Relaxed structures from a DFT study of these cases:
- (cyclopentadienyl)tris(dimethylamido)hafnium adsorbed on a full inhibitor layer of CF3COOH (bound by CF3COOH → C2O2F3* + ½ H2; 6.3 per nm²) on bare Ru(0001)
- the reaction HfCp(NMe2)3 → C11H22HfN3* + H* (by C-H scission; HfCp(NMe2)3 = (cyclopentadienyl)tris(dimethylamido)hafnium) at a full inhibitor layer of CF3COOH (bound by CF3COOH → C2O2F3* + ½ H2; 6.3 per nm²) on bare Ru(0001)
- the reaction HfCp(NMe2)3 → Hf(C5H5)(NMe2)2* + NMe2* (HfCp(NMe2)3 = (cyclopentadienyl)tris(dimethylamido)hafnium) at a full inhibitor layer of CF3COOH (bound by CF3COOH → C2O2F3* + ½ H2; 6.3 per nm²) on bare Ru(0001)
- the reaction [C2F3O2]* + HfCp(NMe2)3 → NMe2* + [C2F3O2]Hf(C5H5)(NMe2)2* (HfCp(NMe2)3 = (cyclopentadienyl)tris(dimethylamido)hafnium) at a full inhibitor layer of CF3COOH (bound by CF3COOH → C2O2F3* + ½ H2; 6.3 per nm²) on bare Ru(0001)
- (cyclopentadienyl)tris(dimethylamido)hafnium adsorbed on a full inhibitor layer of CF3COOH (bound by CF3COOH → C2O2F3* + ½ H2; 6.3 per nm²), less one molecule per cell, on bare Ru(0001)
- the reaction HfCp(NMe2)3 → C11H22HfN3* + H* (by C-H scission; HfCp(NMe2)3 = (cyclopentadienyl)tris(dimethylamido)hafnium) at a full inhibitor layer of CF3COOH (bound by CF3COOH → C2O2F3* + ½ H2; 6.3 per nm²), less one molecule per cell, on bare Ru(0001)
- the reaction HfCp(NMe2)3 → Hf(C5H5)(NMe2)2* + NMe2* (HfCp(NMe2)3 = (cyclopentadienyl)tris(dimethylamido)hafnium) at a full inhibitor layer of CF3COOH (bound by CF3COOH → C2O2F3* + ½ H2; 6.3 per nm²), less one molecule per cell, on bare Ru(0001)
- the reaction [C2F3O2]* + HfCp(NMe2)3 → NMe2* + [C2F3O2]Hf(C5H5)(NMe2)2* (HfCp(NMe2)3 = (cyclopentadienyl)tris(dimethylamido)hafnium) at a full inhibitor layer of CF3COOH (bound by CF3COOH → C2O2F3* + ½ H2; 6.3 per nm²), less one molecule per cell, on bare Ru(0001)

They can include metastable forms and reference structures, such as a clean host or a free molecule. Learned potentials proposed many of the starting structures, and made any amorphous part.

A slab (C31F30H23HfN3O20Ru100), relaxed in r2SCAN+rVV10 with the first 50 atoms held:
208
Lattice="13.485 0 0 -6.7425 11.6784 0 0 0 32.5" pbc="T T F"
Ru 0 1.557 6
Ru 2.697 1.557 6
Ru 5.394 1.557 6
Ru 8.091 1.557 6
Ru 10.788 1.557 6
Ru -1.349 3.893 6
Ru 1.348 3.893 6
Ru 4.045 3.893 6
Ru 6.742 3.893 6
Ru 9.439 3.893 6
Ru -2.697 6.229 6
Ru 0 6.229 6
Ru 2.697 6.229 6
Ru 5.394 6.229 6
Ru 8.091 6.229 6
Ru -4.046 8.564 6
Ru -1.349 8.564 6
Ru 1.348 8.564 6
Ru 4.045 8.564 6
Ru 6.742 8.564 6
Ru -5.394 10.9 6
Ru -2.697 10.9 6
Ru 0 10.9 6
Ru 2.697 10.9 6
Ru 5.394 10.9 6
Ru 1.348 0.779 8.126
Ru 4.045 0.779 8.126
Ru 6.742 0.779 8.126
Ru 9.439 0.779 8.126
Ru 12.136 0.779 8.126
Ru 0 3.114 8.126
Ru 2.697 3.114 8.126
Ru 5.394 3.114 8.126
Ru 8.091 3.114 8.126
Ru 10.788 3.114 8.126
Ru -1.349 5.45 8.126
Ru 1.348 5.45 8.126
Ru 4.045 5.45 8.126
Ru 6.742 5.45 8.126
Ru 9.439 5.45 8.126
Ru -2.697 7.786 8.126
Ru 0 7.786 8.126
Ru 2.697 7.786 8.126
Ru 5.394 7.786 8.126
Ru 8.091 7.786 8.126
Ru -4.046 10.121 8.126
Ru -1.349 10.121 8.126
Ru 1.348 10.121 8.126
Ru 4.045 10.121 8.126
Ru 6.742 10.121 8.126
Ru 4.043 3.895 10.25
Ru 9.439 3.895 10.249
Ru 5.394 10.893 10.249
Ru 0.002 1.559 10.252
Ru 2.695 1.555 10.257
Ru 5.398 1.551 10.254
Ru 8.093 1.557 10.267
Ru 10.782 1.56 10.255
Ru -1.344 3.893 10.26
Ru 1.348 3.891 10.261
Ru 6.749 3.897 10.257
Ru -2.698 6.234 10.258
Ru 0 6.228 10.263
Ru 2.694 6.227 10.257
Ru 5.397 6.22 10.254
Ru 8.086 6.225 10.262
Ru -4.051 8.564 10.259
Ru -1.346 8.557 10.252
Ru 1.349 8.564 10.264
Ru 4.039 8.566 10.254
Ru 6.743 8.57 10.254
Ru -5.394 10.899 10.263
Ru -2.702 10.902 10.251
Ru 0.005 10.91 10.255
Ru 2.696 10.9 10.263
Ru 1.329 0.772 12.296
Ru 4.053 0.782 12.294
Ru 6.745 0.801 12.321
Ru 9.471 0.763 12.315
Ru 12.132 0.809 12.253
Ru -0.007 3.11 12.319
Ru 2.731 3.091 12.3
Ru 5.399 3.134 12.254
Ru 8.099 3.108 12.307
Ru 10.803 3.084 12.267
Ru 1.335 5.431 12.296
Ru 9.46 5.437 12.297
Ru -1.379 5.454 12.304
Ru 4.048 5.456 12.294
Ru 6.741 5.46 12.324
Ru -2.702 7.809 12.291
Ru 0.003 7.802 12.314
Ru 2.718 7.763 12.305
Ru 5.395 7.805 12.253
Ru 8.065 7.779 12.296
Ru -4.023 10.104 12.304
Ru -1.345 10.143 12.251
Ru 1.326 10.115 12.299
Ru 4.05 10.128 12.302
Ru 6.739 10.137 12.319
O 1.24 5.247 14.349
O 1.201 0.635 14.366
O 9.715 0.598 14.414
O 4.055 0.942 14.367
O 6.849 1.033 14.414
O 2.975 2.916 14.387
O 8.025 2.955 14.382
O 0.165 3.264 14.404
O 9.649 5.3 14.378
O -1.592 5.381 14.396
O 4.048 5.633 14.362
O 6.835 5.668 14.428
O 2.932 7.588 14.394
O 7.911 7.646 14.372
O -2.725 7.985 14.362
O 0.093 8.005 14.414
O -3.808 9.953 14.398
O 1.161 9.989 14.369
O 4.04 10.297 14.377
O 6.843 10.35 14.422
C 3.603 1.968 14.92
C 7.495 1.966 14.944
C 0.741 4.246 14.919
C -2.714 5.227 14.931
C 7.433 6.634 14.946
C 3.583 6.651 14.919
C -3.168 9.011 14.924
C 0.687 8.972 14.936
C -6.027 11.307 14.94
C 3.602 11.323 14.94
C 3.984 2.177 16.404
C 0.92 4.282 16.448
C -2.692 4.786 16.416
C 3.996 6.856 16.395
C -2.733 9.206 16.398
C 4.01 11.517 16.424
F 11.338 1.038 16.522
C 7.703 1.92 16.476
F 4.598 3.365 16.479
F -1.912 3.697 16.502
C 7.671 6.639 16.475
F 4.591 8.051 16.478
C 0.946 8.948 16.459
F -2.113 10.388 16.467
C -5.777 11.295 16.466
F 8.993 2.093 16.748
F 2.214 4.511 16.724
F 8.974 6.87 16.696
F 2.253 9.162 16.65
F -4.475 11.519 16.679
F 4.823 1.239 16.822
F 9.591 4.452 16.849
F 4.865 5.924 16.77
F -1.875 8.254 16.751
F 4.888 10.587 16.79
F 7.313 0.762 16.991
F 0.556 3.153 17.036
F 0.23 5.288 16.979
F 7.334 5.497 17.05
F 0.621 7.784 17.002
F 7.38 10.138 17.017
F 0.295 0.592 17.08
F 7.033 2.906 17.083
F 7.002 7.628 17.07
F 0.293 9.913 17.102
F 2.945 2.19 17.236
F -2.206 5.727 17.218
F 2.987 6.833 17.262
F -3.728 9.199 17.277
F 2.997 11.47 17.283
H 3.644 9.063 18.732
H 5.747 4.351 18.843
H 3.996 4.555 18.788
H 1.236 6.509 19.034
H 5.753 8.07 19.344
H 4.696 3.038 19.386
C 4.812 4.133 19.375
H 1.805 3.946 19.57
H 2.166 8.633 19.602
C 3.224 8.86 19.722
C 1.256 6.058 20.013
C 1.557 4.708 20.294
H 3.314 9.79 20.304
N 3.926 7.774 20.368
C 5.361 8.034 20.369
N 4.835 4.678 20.714
H 5.588 8.999 20.844
H 5.906 7.254 20.908
H 6.9 4.377 20.979
C 0.989 6.712 21.241
Hf 3.426 6.057 21.354
H 0.728 7.753 21.362
C 5.943 4.151 21.474
H 5.887 3.055 21.561
C 1.481 4.526 21.698
H 1.661 3.6 22.224
C 1.117 5.763 22.282
H 5.971 4.581 22.475
H 4.469 8.512 23.067
N 4.079 6.462 23.238
H 0.979 5.952 23.336
H 3.712 4.458 23.776
C 4.426 7.734 23.83
C 3.983 5.416 24.234
H 5.406 7.689 24.328
H 3.692 8.042 24.59
H 4.941 5.264 24.753
H 3.227 5.644 25.001

A slab (C31F30H23HfN3O20Ru100), relaxed in r2SCAN+rVV10 with the first 50 atoms held:
208
Lattice="13.485 0 0 -6.7425 11.6784 0 0 0 32.5" pbc="T T F"
Ru 0 1.557 6
Ru 2.697 1.557 6
Ru 5.394 1.557 6
Ru 8.091 1.557 6
Ru 10.788 1.557 6
Ru -1.349 3.893 6
Ru 1.348 3.893 6
Ru 4.045 3.893 6
Ru 6.742 3.893 6
Ru 9.439 3.893 6
Ru -2.697 6.229 6
Ru 0 6.229 6
Ru 2.697 6.229 6
Ru 5.394 6.229 6
Ru 8.091 6.229 6
Ru -4.046 8.564 6
Ru -1.349 8.564 6
Ru 1.348 8.564 6
Ru 4.045 8.564 6
Ru 6.742 8.564 6
Ru -5.394 10.9 6
Ru -2.697 10.9 6
Ru 0 10.9 6
Ru 2.697 10.9 6
Ru 5.394 10.9 6
Ru 1.348 0.779 8.126
Ru 4.045 0.779 8.126
Ru 6.742 0.779 8.126
Ru 9.439 0.779 8.126
Ru 12.136 0.779 8.126
Ru 0 3.114 8.126
Ru 2.697 3.114 8.126
Ru 5.394 3.114 8.126
Ru 8.091 3.114 8.126
Ru 10.788 3.114 8.126
Ru -1.349 5.45 8.126
Ru 1.348 5.45 8.126
Ru 4.045 5.45 8.126
Ru 6.742 5.45 8.126
Ru 9.439 5.45 8.126
Ru -2.697 7.786 8.126
Ru 0 7.786 8.126
Ru 2.697 7.786 8.126
Ru 5.394 7.786 8.126
Ru 8.091 7.786 8.126
Ru -4.046 10.121 8.126
Ru -1.349 10.121 8.126
Ru 1.348 10.121 8.126
Ru 4.045 10.121 8.126
Ru 6.742 10.121 8.126
Ru 9.44 3.896 10.248
Ru 5.395 10.894 10.248
Ru 0.002 1.559 10.252
Ru 2.695 1.556 10.258
Ru 5.399 1.552 10.254
Ru 8.093 1.557 10.265
Ru 10.783 1.56 10.253
Ru -1.345 3.893 10.259
Ru 1.348 3.891 10.26
Ru 4.043 3.895 10.251
Ru 6.748 3.897 10.256
Ru -2.698 6.233 10.258
Ru 0 6.229 10.262
Ru 2.695 6.228 10.259
Ru 5.397 6.221 10.255
Ru 8.087 6.225 10.262
Ru -4.051 8.564 10.259
Ru -1.345 8.558 10.252
Ru 1.35 8.563 10.265
Ru 4.039 8.564 10.254
Ru 6.743 8.57 10.254
Ru -5.395 10.899 10.263
Ru -2.702 10.901 10.25
Ru 0.004 10.908 10.255
Ru 2.695 10.9 10.261
Ru 1.329 0.772 12.295
Ru 4.054 0.782 12.293
Ru 6.747 0.802 12.319
Ru 9.471 0.763 12.311
Ru 12.133 0.808 12.252
Ru -0.007 3.111 12.318
Ru 2.731 3.09 12.302
Ru 5.4 3.133 12.254
Ru 8.099 3.109 12.303
Ru 10.803 3.085 12.266
Ru 1.335 5.431 12.295
Ru 9.46 5.437 12.298
Ru -1.379 5.455 12.303
Ru 4.049 5.456 12.299
Ru 6.742 5.46 12.323
Ru -2.702 7.809 12.291
Ru 0.004 7.803 12.315
Ru 2.719 7.762 12.309
Ru 5.395 7.804 12.254
Ru 8.066 7.779 12.296
Ru -4.023 10.104 12.304
Ru -1.345 10.143 12.251
Ru 1.327 10.115 12.298
Ru 4.049 10.127 12.298
Ru 6.74 10.138 12.319
O 1.235 5.251 14.343
O 1.201 0.637 14.365
O 9.719 0.597 14.406
O 4.06 0.938 14.365
O 6.858 1.032 14.412
O 2.979 2.911 14.389
O 8.032 2.956 14.373
O 0.163 3.266 14.401
O 9.651 5.298 14.383
O -1.59 5.385 14.393
O 4.052 5.631 14.371
O 6.834 5.67 14.427
O 2.933 7.583 14.403
O 7.91 7.648 14.374
O -2.726 7.986 14.362
O 0.095 8.009 14.416
O -3.81 9.953 14.397
O 1.167 9.99 14.369
O 4.041 10.293 14.37
O 6.844 10.352 14.422
C 3.612 1.965 14.92
C 7.508 1.965 14.938
C 0.738 4.249 14.915
C -2.71 5.229 14.932
C 3.579 6.644 14.931
C 7.431 6.637 14.946
C -3.17 9.012 14.924
C 0.689 8.976 14.938
C -6.026 11.31 14.94
C 3.609 11.323 14.93
C 4.014 2.176 16.401
C 0.945 4.276 16.439
C -2.675 4.798 16.42
C 3.969 6.843 16.419
C -2.733 9.21 16.397
C 4.031 11.525 16.407
F 11.368 1.043 16.489
C 7.734 1.921 16.465
F 4.629 3.364 16.464
F -1.893 3.71 16.507
C 7.662 6.637 16.475
F 4.57 8.036 16.505
C 0.942 8.959 16.462
F -2.116 10.394 16.462
C -5.77 11.296 16.466
F 9.026 2.104 16.72
F 2.25 4.49 16.677
F 8.963 6.873 16.704
F -1.872 8.262 16.749
F 2.249 9.174 16.659
F -4.469 11.524 16.674
F 4.862 1.239 16.803
F 4.823 5.907 16.815
F 4.904 10.591 16.771
F 9.613 4.468 16.871
F 7.355 0.765 16.989
F 0.587 3.146 17.027
F 0.28 5.284 16.999
F 7.327 5.488 17.039
F 0.612 7.799 17.01
F 7.393 10.135 17.014
F 0.302 0.587 17.087
F 7.067 2.906 17.075
F 6.986 7.616 17.076
F 0.288 9.929 17.096
F -2.177 5.746 17.207
F 2.992 2.188 17.253
F 2.943 6.833 17.265
F -3.726 9.201 17.278
F 3.025 11.492 17.275
H 5.788 4.13 18.66
H 5.349 8.987 18.737
H 3.013 9.596 18.938
H 2.269 4.607 19.059
H 4.221 3.727 19.362
H 1.252 7.051 19.358
C 5.248 3.992 19.602
H 7.29 5.664 19.805
C 5.362 8.715 19.798
H 6.091 7.911 19.919
C 2.057 5.086 20.002
C 3.084 9.369 20.007
H 5.716 3.139 20.117
C 1.515 6.379 20.161
N 4.04 8.312 20.255
N 5.317 5.189 20.413
H 2.092 9.102 20.369
H 5.725 9.59 20.358
H 3.389 10.299 20.511
C 6.707 5.486 20.719
Hf 3.865 6.475 21.122
H 7.178 4.638 21.24
C 2.277 4.538 21.29
H 6.795 6.359 21.367
H 2.695 3.565 21.502
C 1.406 6.64 21.547
H 1.039 7.549 21.999
C 1.873 5.499 22.247
H 4.649 8.987 22.865
N 4.681 6.899 22.966
H 1.92 5.388 23.32
H 4.835 4.851 23.406
C 4.868 8.192 23.578
C 4.985 5.823 23.882
H 5.903 8.319 23.929
H 6.032 5.868 24.217
H 4.218 8.326 24.456
H 4.356 5.863 24.785

A slab (C29F27H23HfN3O18Ru100), relaxed in r2SCAN+rVV10 with the first 50 atoms held:
201
Lattice="13.485 0 0 -6.7425 11.6784 0 0 0 32.5" pbc="T T F"
Ru 0 1.557 6
Ru 2.697 1.557 6
Ru 5.394 1.557 6
Ru 8.091 1.557 6
Ru 10.788 1.557 6
Ru -1.349 3.893 6
Ru 1.348 3.893 6
Ru 4.045 3.893 6
Ru 6.742 3.893 6
Ru 9.439 3.893 6
Ru -2.697 6.229 6
Ru 0 6.229 6
Ru 2.697 6.229 6
Ru 5.394 6.229 6
Ru 8.091 6.229 6
Ru -4.046 8.564 6
Ru -1.349 8.564 6
Ru 1.348 8.564 6
Ru 4.045 8.564 6
Ru 6.742 8.564 6
Ru -5.394 10.9 6
Ru -2.697 10.9 6
Ru 0 10.9 6
Ru 2.697 10.9 6
Ru 5.394 10.9 6
Ru 1.348 0.779 8.126
Ru 4.045 0.779 8.126
Ru 6.742 0.779 8.126
Ru 9.439 0.779 8.126
Ru 12.136 0.779 8.126
Ru 0 3.114 8.126
Ru 2.697 3.114 8.126
Ru 5.394 3.114 8.126
Ru 8.091 3.114 8.126
Ru 10.788 3.114 8.126
Ru -1.349 5.45 8.126
Ru 1.348 5.45 8.126
Ru 4.045 5.45 8.126
Ru 6.742 5.45 8.126
Ru 9.439 5.45 8.126
Ru -2.697 7.786 8.126
Ru 0 7.786 8.126
Ru 2.697 7.786 8.126
Ru 5.394 7.786 8.126
Ru 8.091 7.786 8.126
Ru -4.046 10.121 8.126
Ru -1.349 10.121 8.126
Ru 1.348 10.121 8.126
Ru 4.045 10.121 8.126
Ru 6.742 10.121 8.126
Ru 8.088 1.555 10.25
Ru 4.041 8.567 10.239
Ru -2.697 10.901 10.242
Ru 2.696 10.901 10.249
Ru 5.392 10.898 10.249
Ru 0.003 1.557 10.252
Ru 2.69 1.556 10.264
Ru 5.397 1.552 10.253
Ru 10.784 1.558 10.254
Ru -1.344 3.893 10.264
Ru 1.352 3.89 10.27
Ru 4.04 3.897 10.261
Ru 6.747 3.89 10.251
Ru 9.44 3.897 10.251
Ru -2.696 6.24 10.272
Ru 0.003 6.225 10.267
Ru 2.697 6.224 10.265
Ru 5.39 6.218 10.25
Ru 8.089 6.224 10.26
Ru -4.047 8.558 10.265
Ru -1.349 8.554 10.263
Ru 1.349 8.566 10.263
Ru 6.746 8.563 10.251
Ru -5.399 10.904 10.257
Ru 0.008 10.906 10.258
Ru 5.385 7.815 12.248
Ru 1.315 0.76 12.319
Ru 4.054 0.772 12.286
Ru 6.761 0.793 12.319
Ru 9.481 0.767 12.269
Ru 12.083 0.789 12.267
Ru -0.006 3.106 12.328
Ru 2.739 3.086 12.32
Ru 5.405 3.13 12.258
Ru 8.113 3.091 12.306
Ru 10.795 3.067 12.269
Ru 1.34 5.425 12.312
Ru 6.741 5.448 12.301
Ru 9.46 5.441 12.299
Ru -1.377 5.456 12.314
Ru 4.055 5.47 12.327
Ru -2.703 7.829 12.34
Ru 0.006 7.799 12.308
Ru 2.722 7.785 12.294
Ru 8.061 7.767 12.304
Ru -4.037 10.117 12.276
Ru -1.346 10.14 12.254
Ru 1.353 10.117 12.317
Ru 4.054 10.143 12.278
Ru 6.715 10.127 12.293
O -3.976 10.042 14.325
O 1.056 0.582 14.413
O 4.102 0.893 14.357
O 6.994 0.936 14.412
O 3.094 2.905 14.418
O 8.164 2.862 14.395
O 0.186 3.253 14.409
O 1.264 5.233 14.383
O 9.634 5.321 14.379
O -1.605 5.386 14.408
O 6.826 5.58 14.377
O 4.057 5.759 14.432
O 7.859 7.584 14.395
O 2.893 7.687 14.363
O 0.061 7.991 14.38
O 1.195 9.943 14.395
O 6.633 10.326 14.364
O -2.785 8.139 14.492
C 7.688 1.835 14.939
C 3.727 1.945 14.923
C 0.77 4.222 14.94
C -2.731 5.228 14.932
C 7.366 6.559 14.933
C 3.508 6.756 14.943
C 0.594 8.981 14.931
C -6.371 11.342 14.922
C -3.392 9.128 14.956
F 12.414 0.771 16.368
C 8.097 1.653 16.418
C 4.175 2.1 16.398
C -2.728 4.775 16.411
C 6.675 11.549 16.384
F 9.441 1.687 16.486
F -1.912 3.715 16.525
C 0.958 4.197 16.473
C 7.413 6.548 16.473
C 3.608 6.98 16.467
C 0.393 9.105 16.454
C -3.485 9.376 16.481
F 4.699 3.315 16.581
F 5.105 1.2 16.71
F 4.131 8.201 16.684
F -0.55 10.041 16.657
F 2.253 4.372 16.764
F 9.553 4.392 16.812
F -3.03 10.601 16.762
F 7.695 0.491 16.913
F 8.661 6.771 16.901
F 6.647 7.543 16.944
F -4.778 9.356 16.852
F 6.209 10.428 16.93
F 0.569 3.043 17.008
F 0.279 5.191 17.047
F 6.988 5.401 16.979
F 2.396 6.964 17.024
F -0.028 7.973 17.003
F 0.914 0.344 17.145
F 4.365 6.075 17.068
F 1.509 9.503 17.068
F 3.146 1.935 17.236
F 7.607 2.633 17.179
F -2.292 5.742 17.216
F -2.817 8.489 17.201
H 3.651 11.195 17.756
H 11.441 1.721 18.331
H 5.149 8.591 18.823
C 3.55 11.069 18.842
H 2.826 0.086 18.906
H 7.785 8.688 19.117
H 3.467 10.005 19.051
H 2.602 11.548 19.127
C 11.385 1.435 19.386
H 1.529 2.105 19.519
N 4.66 11.666 19.551
H -4.285 10.221 19.68
H 10.459 1.866 19.796
C 5.668 8.665 19.765
C -4.224 11.294 19.846
H 12.225 1.908 19.901
C 7.067 8.721 19.922
N 1.26 0.158 20.314
C 1.394 1.597 20.484
H -3.422 11.485 20.574
Hf 6.173 10.961 20.74
H 0.522 2.021 20.984
C 5.077 8.743 21.048
H 2.273 1.832 21.101
H 4.017 8.741 21.263
C 7.35 8.833 21.306
H 8.332 8.906 21.749
C 6.118 8.837 22.005
H 10.437 0.64 22.08
N 12.468 0.304 22.466
C 11.158 0.738 22.893
H 5.994 8.911 23.075
H 0.942 0.089 23.188
H 11.172 1.79 23.215
C -0.042 0.421 23.527
H 10.793 0.148 23.748
H 0.056 1.463 23.865
H 6.421 11.501 24.408

A slab (C29F27H23HfN3O18Ru100), relaxed in r2SCAN+rVV10 with the first 50 atoms held:
201
Lattice="13.485 0 0 -6.7425 11.6784 0 0 0 32.5" pbc="T T F"
Ru 0 1.557 6
Ru 2.697 1.557 6
Ru 5.394 1.557 6
Ru 8.091 1.557 6
Ru 10.788 1.557 6
Ru -1.349 3.893 6
Ru 1.348 3.893 6
Ru 4.045 3.893 6
Ru 6.742 3.893 6
Ru 9.439 3.893 6
Ru -2.697 6.229 6
Ru 0 6.229 6
Ru 2.697 6.229 6
Ru 5.394 6.229 6
Ru 8.091 6.229 6
Ru -4.046 8.564 6
Ru -1.349 8.564 6
Ru 1.348 8.564 6
Ru 4.045 8.564 6
Ru 6.742 8.564 6
Ru -5.394 10.9 6
Ru -2.697 10.9 6
Ru 0 10.9 6
Ru 2.697 10.9 6
Ru 5.394 10.9 6
Ru 1.348 0.779 8.126
Ru 4.045 0.779 8.126
Ru 6.742 0.779 8.126
Ru 9.439 0.779 8.126
Ru 12.136 0.779 8.126
Ru 0 3.114 8.126
Ru 2.697 3.114 8.126
Ru 5.394 3.114 8.126
Ru 8.091 3.114 8.126
Ru 10.788 3.114 8.126
Ru -1.349 5.45 8.126
Ru 1.348 5.45 8.126
Ru 4.045 5.45 8.126
Ru 6.742 5.45 8.126
Ru 9.439 5.45 8.126
Ru -2.697 7.786 8.126
Ru 0 7.786 8.126
Ru 2.697 7.786 8.126
Ru 5.394 7.786 8.126
Ru 8.091 7.786 8.126
Ru -4.046 10.121 8.126
Ru -1.349 10.121 8.126
Ru 1.348 10.121 8.126
Ru 4.045 10.121 8.126
Ru 6.742 10.121 8.126
Ru 0.003 1.554 10.249
Ru 8.085 1.555 10.247
Ru 9.439 3.898 10.249
Ru 5.392 6.217 10.249
Ru 4.041 8.566 10.241
Ru 2.697 10.898 10.247
Ru 5.393 10.898 10.25
Ru 2.696 1.554 10.257
Ru 5.397 1.551 10.272
Ru 10.787 1.557 10.252
Ru -1.347 3.891 10.259
Ru 1.341 3.893 10.256
Ru 4.048 3.893 10.257
Ru 6.74 3.891 10.26
Ru -2.697 6.239 10.27
Ru 0.002 6.228 10.262
Ru 2.697 6.228 10.263
Ru 8.091 6.224 10.265
Ru -4.049 8.56 10.268
Ru -1.35 8.557 10.261
Ru 1.352 8.564 10.266
Ru 6.748 8.562 10.251
Ru -5.395 10.904 10.258
Ru -2.702 10.905 10.251
Ru 0.007 10.903 10.259
Ru 5.388 7.815 12.248
Ru 1.325 0.768 12.321
Ru 4.052 0.786 12.318
Ru 6.779 0.775 12.322
Ru 9.484 0.763 12.263
Ru 12.087 0.787 12.268
Ru -0.006 3.1 12.318
Ru 2.687 3.117 12.257
Ru 5.369 3.109 12.314
Ru 8.115 3.093 12.296
Ru 10.791 3.066 12.266
Ru 1.342 5.425 12.304
Ru 9.468 5.436 12.307
Ru -1.369 5.454 12.303
Ru 4.043 5.463 12.313
Ru 6.744 5.453 12.306
Ru -2.7 7.825 12.333
Ru 0.005 7.803 12.307
Ru 2.728 7.78 12.304
Ru 8.064 7.766 12.308
Ru -4.036 10.118 12.288
Ru -1.348 10.144 12.256
Ru 1.358 10.112 12.317
Ru 4.056 10.142 12.278
Ru 6.717 10.125 12.294
O -3.947 10.024 14.342
O 1.069 0.574 14.406
O 7.123 0.883 14.41
O 4.097 0.994 14.405
O 8.241 2.842 14.373
O 5.158 2.987 14.401
O 0.259 3.208 14.395
O 1.302 5.207 14.387
O 9.692 5.287 14.399
O -1.547 5.383 14.388
O 6.854 5.578 14.382
O 4.062 5.709 14.404
O 7.893 7.58 14.398
O 2.938 7.662 14.386
O 0.081 7.981 14.383
O 1.235 9.92 14.395
O 6.655 10.312 14.367
O -2.757 8.116 14.467
C 7.827 1.79 14.915
C 0.838 4.176 14.933
C -2.662 5.208 14.932
C 7.418 6.545 14.934
C 3.552 6.715 14.939
C 0.647 8.953 14.934
C -6.334 11.323 14.923
C 4.614 1.999 14.95
C -3.348 9.105 14.952
F 9.691 1.671 16.326
C 8.348 1.575 16.354
C 1.123 4.078 16.447
C -2.589 4.757 16.409
C 6.787 11.497 16.41
F 12.546 0.738 16.482
C 4.599 1.983 16.496
F -1.753 3.706 16.485
C 7.541 6.503 16.471
C 3.734 6.895 16.462
C 0.539 9.03 16.47
C -3.363 9.34 16.479
F 2.455 4.181 16.62
F 4.257 8.114 16.688
F -2.868 10.553 16.739
F 8.039 0.376 16.826
F 8.811 6.733 16.832
F -0.357 9.981 16.778
F 5.46 1.053 16.937
F 9.721 4.361 16.876
F -4.63 9.332 16.925
F 6.328 10.366 16.946
F 3.384 1.662 16.95
F 0.733 2.919 16.96
F 4.957 3.155 17.006
F 7.159 5.341 16.974
F 4.541 5.979 16.977
F 6.797 7.48 17.008
F 0.127 7.885 17
F 1.706 9.373 17.021
F 1.077 0.247 17.128
F 0.541 5.067 17.122
F 2.564 6.834 17.097
F 7.873 2.501 17.188
F -2.115 5.729 17.187
F -2.665 8.436 17.152
H 3.811 11.26 17.673
H 11.407 1.834 18.49
C 3.729 10.986 18.733
H 5.407 8.505 18.792
H 3.822 9.906 18.804
H 2.714 11.267 19.049
H -3.718 11.452 18.953
H 1.655 1.777 19.058
H 8.01 8.606 19.301
C 11.222 1.423 19.491
N 4.721 11.668 19.536
H 10.173 1.644 19.74
C 5.846 8.614 19.77
C 7.228 8.661 20.042
C -4.054 11.192 19.964
C 1.372 1.48 20.074
H -4.019 10.109 20.066
N 1.361 0.03 20.22
H 11.846 1.956 20.209
H 0.391 1.917 20.282
Hf 6.285 10.933 20.708
H -3.324 11.624 20.665
H 2.089 1.94 20.769
C 5.15 8.737 20.997
H 4.076 8.74 21.119
C 7.395 8.817 21.439
C 6.109 8.854 22.033
H 8.335 8.907 21.963
H 3.867 11.455 22.32
N 12.633 0.329 22.416
H 1.082 1.004 22.847
C 11.31 0.273 22.997
H 5.898 8.964 23.087
H 10.919 1.282 23.191
C 0.089 0.981 23.295
H -0.217 2.015 23.514
H 4.562 11.412 23.957
H 0.164 0.461 24.263
